Relaxed crystal structures

V5S8 (C2/m), relaxed in r2SCAN:
{"group": "C2/m", "cell": {"a": 11.59, "b": 6.847, "c": 8.192, "beta": 135.96}, "sites": [["V", "2a", 0, 0, 0], ["V", "4h", 0.5, 0.2804, 0.5], ["V", "4i", 0.7574, 0, 0.4797], ["S", "4i", 0.3045, 0, 0.2903], ["S", "4i", 0.7859, 0, 0.2295], ["S", "8j", 0.5426, 0.2542, 0.2526]]}

V5S9 (Cm), relaxed in r2SCAN:
{"group": "Cm", "cell": {"a": 12.946, "b": 9.947, "c": 8.231, "beta": 108.97}, "sites": [["V", "2a", 0, 0, 0], ["V", "2a", 0.1614, 0, 0.8062], ["V", "2a", 0.3417, 0, 0.6603], ["V", "2a", 0.6541, 0, 0.272], ["V", "4b", 0.1622, 0.1543, 0.3027], ["V", "4b", 0.3281, 0.34, 0.663], ["V", "4b", 0.4856, 0.1795, 0.9694], ["S", "2a", 0.0235, 0, 0.2895], ["S", "2a", 0.3027, 0, 0.3481], ["S", "2a", 0.3577, 0, 0.9538], ["S", "2a", 0.6261, 0, 0.999], ["S", "2a", 0.693, 0, 0.6191], ["S", "2a", 0.9666, 0, 0.6854], ["S", "4b", 0.0302, 0.3342, 0.2768], ["S", "4b", 0.134, 0.1667, 0.0067], ["S", "4b", 0.194, 0.1634, 0.6148], ["S", "4b", 0.2926, 0.3362, 0.3541], ["S", "4b", 0.3556, 0.3352, 0.9605], ["S", "4b", 0.4666, 0.1712, 0.6795]]}

V7S13 (P1), relaxed in r2SCAN:
{"group": "P1", "cell": {"a": 11.992, "b": 12.024, "c": 8.152, "alpha": 80.35, "beta": 132.65, "gamma": 119.8}, "sites": [["V", "1a", 0, 0, 0], ["V", "1a", 0.5013, 0.0064, 0.5019], ["V", "1a", 0.745, 0.9237, 0.4798], ["V", "1a", 0.9594, 0.8308, 0.4996], ["V", "1a", 0.1817, 0.7557, 0.5105], ["V", "1a", 0.4154, 0.7096, 0.5091], ["V", "1a", 0.6632, 0.5944, 0.5268], ["V", "1a", 0.8978, 0.5534, 0.5161], ["V", "1a", 0.1386, 0.4761, 0.5124], ["V", "1a", 0.3384, 0.381, 0.5056], ["V", "1a", 0.5855, 0.2961, 0.5025], ["V", "1a", 0.8488, 0.2638, 0.526], ["V", "1a", 0.0386, 0.1652, 0.4998], ["V", "1a", 0.3022, 0.1004, 0.5191], ["S", "1a", 0.2735, 0.2253, 0.2565], ["S", "1a", 0.516, 0.1473, 0.2688], ["S", "1a", 0.7402, 0.0791, 0.265], ["S", "1a", 0.9797, 0.9961, 0.2781], ["S", "1a", 0.1953, 0.9157, 0.2666], ["S", "1a", 0.4398, 0.8435, 0.278], ["S", "1a", 0.6574, 0.7561, 0.2586], ["S", "1a", 0.8777, 0.6755, 0.2506], ["S", "1a", 0.1139, 0.6097, 0.2546], ["S", "1a", 0.3737, 0.5431, 0.3016], ["S", "1a", 0.5848, 0.4507, 0.2709], ["S", "1a", 0.8219, 0.3838, 0.2729], ["S", "1a", 0.0413, 0.3046, 0.2579], ["S", "1a", 0.7348, 0.7869, 0.7343], ["S", "1a", 0.5046, 0.8648, 0.7538], ["S", "1a", 0.2705, 0.938, 0.729], ["S", "1a", 0.0509, 0.0143, 0.7451], ["S", "1a", 0.8172, 0.0908, 0.7355], ["S", "1a", 0.6008, 0.1725, 0.764], ["S", "1a", 0.3582, 0.2499, 0.7536], ["S", "1a", 0.1393, 0.3329, 0.7609], ["S", "1a", 0.9004, 0.4031, 0.7564], ["S", "1a", 0.6613, 0.4679, 0.752], ["S", "1a", 0.4368, 0.5596, 0.7511], ["S", "1a", 0.2054, 0.6321, 0.7604], ["S", "1a", 0.9756, 0.7076, 0.7621]]}
